Relaxed structures: amorphous SiO2/HfO2 with an oxide layer of 75% B and 25% Ta

Each slab has the added oxide between SiO2 below and HfO2 above. Learned potentials melted, quenched and relaxed it. DFT then relaxed only its middle, for up to 12 steps.

A slab (B6Hf24O110Si24Ta2), relaxed in r2SCAN:
166
Lattice="10.5 0 0 0 10.5 0 0 0 29" pbc="T T F"
O 0.84 8.941 5.268
O 9.098 7.178 5.511
O 3.725 9.862 5.532
O 5.346 7.885 5.588
O 6.382 10.398 5.722
O 1.665 0.791 5.835
O 8.989 4.465 5.773
O 8.192 1.866 5.928
O 2.261 3.598 6
O 4.191 5.452 5.964
O 6.791 5.821 5.988
Si 9.937 8.491 6.047
Si 2.143 9.735 5.973
O 8.937 9.77 6.137
Si 5.168 9.394 6.155
Si 8.383 5.905 6.258
Si 7.77 0.373 6.436
Si 5.375 6.476 6.386
Si 1.586 2.216 6.597
Si 9.028 3.075 6.625
O 0.037 2.566 6.803
Si 2.922 4.879 6.792
O 1.899 6.135 7.03
O 2.336 8.826 7.334
O 10.449 7.977 7.502
Si 1.474 7.513 7.81
O 5.347 9.317 7.784
O 8.534 5.994 7.883
O 7.542 0.557 8.032
O 2.355 1.893 7.984
O 5.153 6.781 7.983
O 8.458 3.424 8.123
O 3.437 4.273 8.222
Si 5.214 8.133 8.898
Si 2.932 2.97 9.037
Si 8.52 4.809 8.993
O 1.637 7.256 9.377
Si 7.726 0.855 9.602
O 4.127 2.035 9.641
O 9.339 0.903 9.848
O 7.26 5.023 9.939
O 4.058 8.784 9.888
O 6.788 2.14 9.953
O 9.825 4.817 9.965
O 6.388 7.776 9.951
O 1.947 3.402 10.204
O 0.502 9.333 10.533
Si 5.336 2.394 10.629
O 7.205 10.294 10.73
Si 1.188 7.875 10.806
O 5.105 3.986 10.874
Si 10.284 0.221 10.997
Si 6.44 4.76 11.288
O 0.797 1.379 11.437
Si 10.227 5.225 11.488
O 0.289 6.729 11.505
Si 3.769 8.979 11.503
Si 1.523 2.796 11.64
Si 6.35 7.648 11.572
O 2.482 8.041 11.748
O 6.127 6.13 12.039
O 5.22 1.663 12.062
O 0.608 4.026 12.18
O 7.725 8.232 12.165
O 5.112 8.461 12.226
Si 7.818 9.861 12.193
O 3.397 10.399 12.217
O 9.358 10.343 12.261
O 7.161 3.751 12.356
O 8.937 5.27 12.471
O 2.763 2.467 12.616
Si 3.879 1.307 12.888
B 8.241 4.205 13.019
O 7.086 10.414 13.497
O 0.929 8.457 14.091
O 8.63 3.698 14.211
O 0.552 5.943 14.371
O 4.129 1.391 14.5
B 0.78 7.232 14.71
O 8.26 6.111 15.143
O 8.358 8.424 15.107
Ta 9.675 4.947 15.255
O 8.913 1.229 15.372
B 7.649 7.316 15.405
B 0.803 8.989 15.403
Hf 7.64 10.229 15.38
B 4.782 1.263 15.688
O 5.728 0.253 15.851
O 10.379 3.123 15.938
O 6.4 7.313 15.936
O 0.7 7.653 16.044
O 0.726 10.154 15.971
O 3.548 7.192 16.051
B 9.642 1.958 16.199
O 4.611 1.978 16.868
O 9.926 5.309 17.106
Ta 4.899 7.029 17.108
O 7.463 9.572 17.474
O 9.713 1.637 17.559
O 7.146 4.968 17.633
O 4.507 5.129 17.571
O 1.701 1.856 17.834
O 7.015 1.887 17.847
O 4.807 8.89 17.827
O 1.748 5.261 17.878
O 9.906 8.778 17.949
Hf 5.817 0.153 18.009
Hf 0.546 3.59 18.016
Hf 5.801 3.573 18.016
O 1.923 8.833 17.982
Hf 0.633 7.107 18.114
Hf 0.559 10.452 18.085
O 4.214 6.993 19.136
O 9.477 3.617 19.249
Hf 8.347 8.828 19.231
O 4.264 0.284 19.332
Hf 8.392 1.804 19.322
Hf 3.185 5.257 19.28
Hf 8.167 5.387 19.276
O 9.572 6.823 19.331
Hf 3.311 8.842 19.34
Hf 2.981 1.834 19.371
O 4.265 3.419 19.376
O 9.535 0.137 19.541
O 7.088 7.141 19.704
O 1.763 0.102 19.8
O 6.976 0.057 19.769
O 1.714 3.564 19.785
O 6.934 3.59 19.794
O 1.804 7.041 19.803
O 2.905 1.827 21.433
O 8.153 1.838 21.424
O 2.906 5.332 21.431
O 8.156 5.324 21.424
O 2.903 8.829 21.432
O 8.151 8.825 21.423
O 0.379 1.831 21.619
O 5.627 1.831 21.619
O 0.382 5.332 21.623
O 5.63 5.329 21.617
O 0.377 8.831 21.618
O 5.625 8.831 21.62
Hf 1.496 0.08 21.914
Hf 6.742 0.081 21.907
Hf 1.499 3.58 21.915
Hf 6.75 3.58 21.91
Hf 1.498 7.081 21.916
Hf 6.745 7.08 21.906
Hf 4.164 1.828 23.015
Hf 9.411 1.83 23.008
Hf 4.167 5.328 23.012
Hf 9.411 5.328 23.01
Hf 4.161 8.829 23.015
Hf 9.409 8.829 23.007
O 0.06 0.08 23.436
O 2.87 0.079 23.386
O 5.313 0.08 23.439
O 8.12 0.081 23.372
O 0.064 3.578 23.438
O 2.875 3.582 23.384
O 5.317 3.579 23.437
O 8.122 3.582 23.385
O 0.061 7.081 23.44
O 2.873 7.082 23.388
O 5.315 7.079 23.436
O 8.121 7.077 23.376

A slab (B6Hf24O110Si24Ta2), relaxed in r2SCAN:
166
Lattice="10.5 0 0 0 10.5 0 0 0 29" pbc="T T F"
O 9.739 0.756 5.187
O 1.187 9.284 5.317
O 9.006 8.667 5.515
O 8.738 3.546 5.614
O 8.251 6.157 5.598
Si 10.173 9.781 5.773
O 3.973 8.956 5.916
O 6.047 0.08 6.032
O 2.245 6.961 5.974
Si 9.345 2.083 6.098
O 5.645 2.652 6.123
O 3.972 4.904 6.123
O 6.487 8.022 6.185
Si 2.411 8.58 6.188
Si 8.047 7.609 6.312
Si 8.325 4.835 6.535
O 3.032 2.526 6.641
Si 5.438 9.182 6.591
Si 6.451 1.424 6.835
O 0.265 2.458 6.764
Si 4.377 3.445 6.755
Si 2.793 5.747 6.902
O 8.058 1.578 6.958
Si 1.647 2.975 7.396
O 1.712 4.614 7.374
O 6.914 4.845 7.382
O 10.213 9.863 7.394
O 9.506 5.06 7.648
O 2.159 9.079 7.724
O 8.411 7.379 7.921
O 3.34 6.514 8.214
O 5.422 9.258 8.234
O 4.755 3.789 8.315
O 0.404 7.352 8.318
Si 0.667 8.96 8.338
O 5.941 1.275 8.368
Si 9.608 6.411 8.546
O 1.731 2.239 8.825
Si 6.05 4.673 8.763
Si 5.593 10.473 9.289
O 5.296 5.813 9.65
O 7.008 3.876 9.844
Si 3.73 6.338 9.759
O 0.562 9.408 9.859
O 9.939 5.993 10.076
O 4.325 0.407 10.214
O 2.367 5.569 10.268
O 6.788 9.989 10.263
Si 1.258 2.454 10.356
O 0.122 1.37 10.665
O 0.57 3.843 10.761
Si 0.816 5.432 10.793
O 3.918 7.571 10.802
Si 0.122 10.324 11.104
O 2.613 2.276 11.189
Si 6.76 3.049 11.229
Si 4.039 1.56 11.336
O 5.185 2.681 11.271
O 7.59 1.657 11.406
Si 7.599 0.038 11.55
O 9.111 9.977 11.553
O 0.796 6.131 12.251
O 1.185 10.117 12.271
Si 4.118 7.571 12.419
O 7.188 3.916 12.534
O 3.932 0.89 12.81
O 5.665 7.686 12.856
O 6.936 10.007 12.931
O 3.376 6.259 13.036
O 3.341 8.801 13.085
Si 1.824 6.12 13.5
Ta 2.538 10.4 13.642
B 6.971 3.502 13.827
Si 6.541 8.683 13.816
O 1.416 1.572 14.082
O 1.728 4.63 14.134
O 5.686 3.218 14.193
O 7.842 7.871 14.33
O 1.423 7.269 14.543
O 7.986 3.322 14.703
O 0.785 9.549 14.842
B 4.999 2.506 15.126
O 5.734 9.141 15.143
O 3.655 2.755 15.161
B 9.133 3.926 15.172
B 0.598 8.192 15.158
O 10.206 3.035 15.322
Ta 1.839 3.178 15.273
Hf 10.431 0.857 15.393
O 3.224 10.419 15.404
O 9.163 5.227 15.498
O 5.567 1.629 16.012
Hf 8.333 6.996 15.992
O 10.189 7.829 16.067
O 8.796 0.328 16.258
O 6.577 6.146 16.516
Hf 4.82 10.162 16.545
O 1.208 1.395 16.731
O 2.033 4.117 16.84
O 6.493 0.008 17.849
O 7.998 8.27 17.788
O 3.505 9.086 17.808
O 3.922 1.089 18.011
Hf 5.636 5.281 17.954
Hf 8.518 10.299 18.094
Hf 2.036 0.179 18.19
Hf 6.027 1.964 18.189
O 4.542 3.588 18.207
O 7.176 3.757 18.156
O 0.132 9.727 18.217
O 0.006 5.12 18.371
O 3.876 6.29 18.355
Hf 2.013 5.216 18.47
O 8.268 1.864 18.848
B 8.187 3.238 18.955
B 9.541 5.322 19.262
O 1.671 7.001 19.313
Hf 3.621 8.01 19.475
O 1.886 1.415 19.624
O 6.345 6.06 19.555
Hf 0.186 8.278 19.639
Hf 3.541 2.452 19.676
O 9.218 6.596 19.707
Hf 7.268 7.77 19.674
O 8.872 4.16 19.777
O 5.496 8.736 19.919
O 5.433 1.857 19.997
O 2.34 4.145 20.029
O 2.031 9.313 20.029
O 8.834 9.28 20.056
O 0.227 2.855 21.732
O 3.752 2.856 21.735
O 7.24 2.853 21.738
O 0.242 8.106 21.73
O 3.762 8.107 21.728
O 7.252 8.104 21.733
O 0.243 0.133 21.923
O 3.747 0.135 21.921
O 7.246 0.135 21.93
O 0.244 5.381 21.93
O 3.75 5.382 21.931
O 7.246 5.384 21.936
Hf 1.994 4.275 22.215
Hf 5.497 4.269 22.224
Hf 8.992 4.269 22.221
Hf 1.996 9.524 22.208
Hf 5.498 9.52 22.212
Hf 8.993 9.519 22.214
Hf 0.239 1.607 23.315
Hf 3.744 1.605 23.316
Hf 7.242 1.606 23.323
Hf 0.248 6.858 23.316
Hf 3.753 6.86 23.316
Hf 7.25 6.86 23.323
O 1.993 0.465 23.733
O 5.489 0.46 23.739
O 8.994 0.46 23.741
O 1.986 2.905 23.682
O 5.491 2.903 23.701
O 8.985 2.903 23.699
O 1.999 5.718 23.739
O 5.497 5.715 23.747
O 9.001 5.713 23.745
O 2.003 8.158 23.679
O 5.503 8.157 23.691
O 8.998 8.156 23.693

A slab (B6Hf24O110Si24Ta2), relaxed in r2SCAN:
166
Lattice="10.5 0 0 0 10.5 0 0 0 29" pbc="T T F"
O 8.508 2.124 5.388
O 2.84 7.321 5.439
O 8 7.351 5.399
O 0.157 7.94 5.356
O 0.565 1.267 5.543
O 5.884 2.443 5.628
O 5.411 6.386 5.604
O 2.162 9.77 5.553
O 3.276 1.653 5.759
O 7.429 4.682 5.757
O 9.048 9.944 5.754
Si 1.643 8.293 5.936
Si 9.534 1 6.021
Si 9.2 8.319 6.005
Si 7.337 3.072 6.062
Si 6.974 6.236 6.075
Si 1.981 0.748 6.168
Si 3.934 6.487 6.298
O 3.195 5.057 6.523
Si 4.66 1.943 6.578
O 4.979 0.571 7.394
O 1.437 8.235 7.533
O 9.583 1.3 7.625
O 9.196 7.953 7.608
O 7.467 2.858 7.67
O 4.41 3.12 7.667
O 7.012 6.582 7.676
O 4.149 7.168 7.74
O 1.915 0.639 7.814
Si 3.121 4.091 7.811
O 1.792 3.168 7.943
O 7.395 0.229 8.24
Si 8.22 1.629 8.428
Si 5.835 0.018 8.647
Si 8.152 7.243 8.637
Si 1.863 1.843 8.905
O 5.245 9.07 9.049
Si 1.615 8.621 9.061
O 3.231 4.902 9.196
Si 4.452 7.676 9.217
O 8.871 6.127 9.532
O 7.604 8.381 9.631
O 5.736 1.141 9.769
O 3.218 1.716 9.768
O 2.954 8.18 9.755
O 0.709 1.888 10.001
O 8.381 2.069 9.952
O 0.516 9.174 10.012
O 5.005 6.448 10.126
Si 4.245 4.982 10.477
Si 4.605 1.93 10.571
O 5.004 3.518 10.573
Si 8.662 5.852 11.143
O 8.014 4.394 11.248
Si 7.623 8.588 11.26
Si 8.316 2.806 11.406
O 8.966 9.44 11.608
Si 0.703 1.989 11.669
O 6.312 9.433 11.672
Si 0.08 9.468 11.68
O 10.117 5.95 11.798
O 7.731 7.044 11.775
O 3.533 5.116 11.87
O 4.598 1.068 11.95
O 0.733 0.383 12.055
O 9.761 2.585 12.072
O 1.847 2.966 12.231
O 7.146 2.22 12.338
O 0.659 8.227 12.506
Si 5.195 10.166 12.636
Si 0.217 6.755 13.093
O 3.946 9.238 13.059
Ta 2.646 4.412 13.464
O 1.506 5.857 13.477
Ta 6.017 2.398 13.898
O 6.11 4.296 13.92
O 5.594 7.83 13.862
O 5.912 0.281 13.959
O 4.047 2.633 14.037
B 4.317 8.368 14.129
O 9.674 6.881 14.281
O 4.038 5.238 14.517
B 5.398 5.233 14.623
O 8.917 0.022 14.853
O 2.03 3.289 14.931
B 6.232 7.428 15.021
B 3.122 2.413 15.112
O 10.104 4.799 15.337
O 3.708 8.174 15.269
O 6.877 2.087 15.42
O 6.094 6.124 15.419
B 9.656 6.078 15.46
O 6.968 8.303 15.74
B 9.412 0.813 15.843
O 10.481 1.629 15.76
Hf 7.083 10.372 15.763
O 3.349 1.641 16.125
O 1.488 6.857 16.48
Hf 0.226 3.385 16.572
O 9.165 6.643 16.581
O 8.563 0.805 16.983
Hf 3.228 7.603 17.262
O 6.014 0.161 17.355
O 9.018 3.409 17.614
O 1.926 3.545 17.628
O 5.518 2.976 17.662
O 1.847 8.967 17.739
Hf 0.187 7.541 17.796
O 8.964 8.81 17.803
Hf 7.31 7.566 17.899
O 5.304 8.095 17.855
Hf 3.718 2.424 18.046
Hf 7.272 2.205 18.11
O 3.037 6.16 18.55
O 7.713 5.983 18.816
O 3.66 0.656 18.915
O 0.171 5.861 18.85
O 0.253 0.66 19.087
Hf 5.387 9.738 19.2
O 7.348 0.7 19.423
Hf 9.02 4.589 19.367
Hf 1.927 4.729 19.371
Hf 1.911 10.077 19.398
Hf 9.084 10.136 19.352
O 7.477 3.315 19.734
O 3.454 3.401 19.749
O 7.151 8.642 19.654
O 0.244 3.532 19.844
O 0.234 8.637 19.75
O 3.663 8.793 19.778
O 1.965 4.605 21.428
O 5.462 4.611 21.426
O 8.963 4.606 21.423
O 1.966 9.853 21.427
O 5.463 9.86 21.424
O 8.96 9.856 21.424
O 1.962 2.076 21.62
O 5.462 2.083 21.618
O 8.964 2.079 21.62
O 1.962 7.326 21.621
O 5.463 7.333 21.624
O 8.963 7.328 21.615
Hf 0.214 3.193 21.909
Hf 3.712 3.196 21.909
Hf 7.213 3.197 21.907
Hf 0.213 8.442 21.906
Hf 3.711 8.445 21.911
Hf 7.213 8.447 21.907
Hf 1.962 0.606 23.011
Hf 5.462 0.61 23.008
Hf 8.961 0.608 23.009
Hf 1.962 5.856 23.013
Hf 5.462 5.86 23.012
Hf 8.962 5.859 23.007
O 0.212 1.754 23.439
O 3.712 1.756 23.435
O 7.211 1.757 23.433
O 0.212 4.563 23.381
O 3.714 4.564 23.384
O 7.213 4.565 23.381
O 0.21 7.005 23.436
O 3.71 7.006 23.439
O 7.215 7.007 23.434
O 0.211 9.812 23.378
O 3.714 9.814 23.384
O 7.213 9.815 23.382

A slab (B6Hf24O110Si24Ta2), relaxed in r2SCAN:
166
Lattice="10.5 0 0 0 10.5 0 0 0 29" pbc="T T F"
O 2.934 7.616 5.122
O 2.021 5.082 5.275
O 2.283 10.496 5.49
O 10.009 3.853 5.641
O 4.697 5.555 5.68
Si 3.159 6.142 5.806
O 1.854 2.555 5.895
O 7.084 4.106 5.896
Si 2.674 8.983 6.003
Si 1.091 3.98 6.074
O 6.705 0.15 6.254
Si 2.622 1.268 6.473
O 4.266 1.364 6.461
Si 8.585 3.684 6.487
O 9.384 10.019 6.45
Si 6.032 5.204 6.57
O 4.204 9.258 6.581
O 8.49 2.088 6.831
O 6.965 6.523 6.823
O 1.292 8.655 6.835
Si 5.177 0.056 6.86
Si 8.154 0.487 6.981
O 9.471 7.399 7.053
Si 10.236 8.835 7.246
O 2.877 6.383 7.393
O 1.141 4.42 7.64
O 8.774 4.814 7.667
Si 8.352 6.4 7.686
O 2.164 1.002 8.033
O 5.543 4.683 8.043
O 5.476 10.496 8.423
Si 2.068 5.465 8.456
O 8.065 0.122 8.559
O 3.879 2.747 8.57
O 10.206 9.215 8.827
Si 4.575 4.066 9.168
O 7.889 6.848 9.175
Si 2.763 1.832 9.278
O 1.125 6.413 9.316
O 3.248 4.961 9.458
Si 6.714 10.496 9.464
O 1.676 2.704 10.11
O 6.781 9.062 10.183
O 3.559 0.853 10.261
O 5.323 6.823 10.278
Si 6.86 7.446 10.272
Si 0.095 9.181 10.417
O 6.572 1.235 10.507
O 5.317 3.613 10.534
O 1.572 9.805 10.6
Si 1.176 6.431 10.935
O 4.006 8.872 11.001
Si 3.036 10.119 11.148
O 0.179 7.711 11.184
O 9.63 10.207 11.254
Si 5.899 2.389 11.438
O 0.685 4.907 11.359
Si 4.228 7.328 11.423
Si 1.019 3.295 11.473
O 2.706 6.691 11.486
O 7.5 7.108 11.705
O 10.259 2.311 11.799
Si 9.748 0.863 12.397
O 4.841 1.718 12.452
O 6.944 3.104 12.454
O 3.082 0.118 12.686
O 2.06 3.185 12.732
O 5.041 7.225 12.825
O 8.327 1.077 13.135
B 3.919 1.064 13.191
O 0.287 0.367 13.539
Ta 6.888 6.886 13.502
Si 7.636 2.412 13.755
O 8.651 6.074 13.791
O 3.523 5.204 14.074
O 0.444 4.883 14.248
O 8.792 3.418 14.294
Ta 2.107 4.09 14.418
O 3.769 1.387 14.524
Si 9.343 4.89 14.576
O 6.185 5.519 14.551
O 7.044 8.273 14.744
B 0.447 0.371 14.895
O 6.677 2.077 15.006
B 2.524 1.297 15.11
O 1.776 0.185 15.314
O 1.972 2.503 15.46
Hf 4.573 5.836 15.694
O 9.937 0.599 15.771
B 6.779 8.011 16.112
O 9.23 5.128 16.22
O 0.704 6.506 16.302
O 2.546 4.879 16.41
O 3.046 7.182 16.401
O 5.549 7.52 16.435
O 4.938 4.047 16.625
Hf 5.949 2.346 16.821
B 2.022 6.238 16.775
B 10.169 5.885 16.888
O 7.785 8.207 16.992
O 4.765 0.861 17.249
Hf 9.518 1.083 17.614
O 7.745 2.46 17.743
O 10.157 2.998 18.191
O 9.954 5.94 18.248
O 0.809 0.78 18.338
O 2.504 2.568 18.347
O 2.092 6.17 18.254
Hf 3.573 4.263 18.351
Hf 3.606 7.788 18.367
O 4.687 5.978 18.535
Hf 3.332 0.741 18.614
O 2.491 9.423 18.602
O 9.24 9.835 18.614
Hf 8.606 4.208 18.743
Hf 8.689 7.867 18.715
O 7.536 6.008 18.799
O 5.114 3.084 19.056
O 5.234 8.488 19.349
O 0.071 7.891 19.726
Hf 0.906 2.609 19.783
Hf 0.543 9.914 19.935
Hf 0.994 6.109 19.959
Hf 6.004 6.587 19.989
O 2.356 4.363 20.089
O 4.535 0.597 20.25
O 2.038 0.943 20.328
O 10.121 4.43 20.304
O 2.904 7.335 20.279
O 7.558 8.281 20.294
O 7.646 3.664 20.379
O 9.934 1.083 20.491
Hf 5.814 2.909 20.956
O 5.016 4.956 21.114
Hf 5.861 9.667 21.076
O 6.832 1.141 21.276
O 7.394 6.103 21.544
O 5.367 7.619 21.754
O 1.84 9.428 21.752
O 1.475 2.784 21.878
O 1.694 6.043 21.892
O 9.851 9.403 21.876
Hf 3.051 0.791 22.014
Hf 8.69 4.471 22.132
O 9.737 6.262 22.13
Hf 8.657 0.649 22.167
O 4.1 2.61 22.167
Hf 2.994 4.404 22.192
Hf 3.282 7.828 22.201
O 9.346 2.567 22.371
O 4.278 9.752 22.439
Hf 8.353 7.771 22.537
O 7.35 9.565 22.535
O 6.781 3.984 22.912
Hf 5.908 5.848 22.991
O 3.912 5.995 23.252
Hf 0.658 9.501 23.465
Hf 0.482 2.616 23.572
Hf 0.597 6.154 23.591
O 1.87 0.833 23.677
O 1.951 7.88 23.831
O 9.866 0.651 23.859
O 1.863 4.259 23.9
O 9.887 4.442 23.912
O 7.183 6.975 23.942
O 9.924 7.912 24.016

A slab (B6Hf24O110Si24Ta2), relaxed in r2SCAN:
166
Lattice="10.5 0 0 0 10.5 0 0 0 29" pbc="T T F"
O 0.076 7.246 5.193
O 2.615 6.814 5.369
O 7.717 6.801 5.722
O 3.907 4.44 5.774
O 1.752 9.341 5.835
O 5.443 2.107 5.86
O 6.523 4.466 5.911
Si 1.427 7.761 5.945
O 3.986 0.092 6.019
O 5.176 6.732 6.011
Si 9.23 7.217 6.122
Si 3.738 6.014 6.202
O 6.92 10.473 6.205
Si 5.208 3.607 6.337
O 9.103 8.836 6.308
Si 5.449 0.635 6.539
Si 6.545 5.991 6.478
Si 2.524 10.424 6.767
O 1.488 1.186 6.993
Si 8.323 10.082 6.976
O 9.348 0.839 7.178
O 10.342 3.313 7.207
O 9.539 5.99 7.167
O 1.266 7.563 7.561
Si 0.108 1.765 7.687
O 3.376 6.123 7.787
O 5.057 3.62 7.953
Si 10.142 4.735 7.987
O 6.45 5.825 8.129
O 5.37 0.556 8.159
O 2.964 9.984 8.286
O 7.96 9.428 8.402
O 1.083 5.178 8.598
Si 2.001 6.512 8.558
Si 5.653 4.68 9.016
Si 4.172 0.146 9.164
O 9.206 4.387 9.249
O 0.291 1.539 9.269
O 5.179 9.26 9.591
Si 6.821 9.497 9.716
O 6.763 4.094 10.001
O 4.614 5.39 10.029
O 2.055 7.207 9.996
O 3.804 1.07 10.403
Si 8.286 3.839 10.439
O 6.707 0.364 10.596
O 8.289 2.232 10.658
O 7.645 8.495 10.732
Si 0.199 0.965 10.777
O 9.575 10.313 10.947
O 10.139 7.745 11.191
O 1.562 0.224 11.266
Si 1.114 7.142 11.319
Si 9.024 8.882 11.508
Si 7.226 1.463 11.62
Si 4.619 5.808 11.59
O 0.106 2.284 11.707
O 0.956 5.54 11.665
Si 3.034 0.621 11.789
O 4.574 7.402 11.838
O 8.781 4.383 11.881
O 6.074 2.47 12.164
O 3.258 5.233 12.194
B 1.989 4.917 12.341
O 3.735 9.824 12.438
O 5.73 5.068 12.472
O 1.967 7.883 12.456
Si 3.528 8.253 12.744
O 3.048 1.826 12.824
O 7.86 0.861 12.986
Ta 10.246 3.643 12.961
O 8.76 8.977 13.121
O 1.642 3.931 13.188
Si 5.886 3.653 13.265
B 3.248 2.559 13.956
O 10.219 5.451 13.973
Si 7.877 10.067 13.972
O 4.48 3.264 14.115
O 7.106 3.877 14.265
O 3.733 7.888 14.298
O 6.398 9.484 14.286
O 10.093 2.511 14.362
B 9.29 6.053 14.575
O 5.11 0.736 15.249
O 2.583 2.406 15.16
O 8.346 6.531 15.225
B 5.52 9.956 15.257
O 8.537 10.472 15.406
O 3.199 5.401 15.94
O 5.85 6.188 15.852
Ta 4.25 6.997 15.907
Hf 7.315 4.717 16.099
Hf 0.449 2.366 16.243
Hf 4.419 2.323 16.328
O 5.174 9.069 16.297
O 9.217 3.949 16.393
B 8.449 0.499 16.674
O 6.046 3.329 16.686
O 1.378 0.931 17.232
O 9.353 1.389 17.155
O 7.492 0.216 17.636
O 1.054 3.701 17.566
O 3.52 7.255 17.63
O 4.622 0.971 17.802
Hf 2.676 5.092 17.85
O 8.023 5.709 17.903
O 0.841 6.145 17.929
O 3.491 3.162 18.084
Hf 9.797 4.678 18.181
Hf 5.667 9.785 18.217
O 4.752 5.291 18.458
O 6.399 7.974 18.774
O 1.552 9.023 18.992
Hf 1.093 0.356 19.055
O 8.975 3.238 19.229
O 9.461 8.249 19.163
B 5.654 4.719 19.299
O 4.239 9.114 19.345
Hf 8.118 1.556 19.367
Hf 8.017 7.017 19.442
Hf 4.404 1.998 19.505
Hf 4.486 7.209 19.494
Hf 0.735 7.351 19.51
O 5.899 3.427 19.562
O 9.704 0.557 19.933
O 6.173 0.7 19.889
O 2.66 6.101 19.882
O 2.72 0.95 20.004
O 9.716 5.816 20.009
O 6.227 5.767 20.063
O 0.949 7.132 21.634
O 4.432 7.132 21.635
O 7.942 7.126 21.632
O 0.946 1.884 21.653
O 4.436 1.884 21.652
O 7.942 1.88 21.65
O 0.944 4.602 21.845
O 4.444 4.603 21.846
O 7.943 4.597 21.836
O 0.947 9.856 21.835
O 4.442 9.857 21.836
O 7.944 9.852 21.829
Hf 2.694 0.475 22.133
Hf 6.194 0.47 22.128
Hf 9.695 0.469 22.128
Hf 2.693 5.72 22.124
Hf 6.194 5.714 22.119
Hf 9.694 5.713 22.119
Hf 0.944 3.132 23.24
Hf 4.444 3.133 23.239
Hf 7.944 3.131 23.236
Hf 0.946 8.38 23.22
Hf 4.442 8.381 23.221
Hf 7.944 8.378 23.215
O 2.693 1.837 23.615
O 6.194 1.834 23.605
O 9.694 1.832 23.608
O 2.692 7.087 23.599
O 6.192 7.085 23.586
O 9.695 7.082 23.587
O 6.196 9.525 23.647
O 9.693 9.523 23.645
O 2.694 4.282 23.659
O 6.197 4.279 23.658
O 9.69 4.278 23.657
O 2.694 9.53 23.652
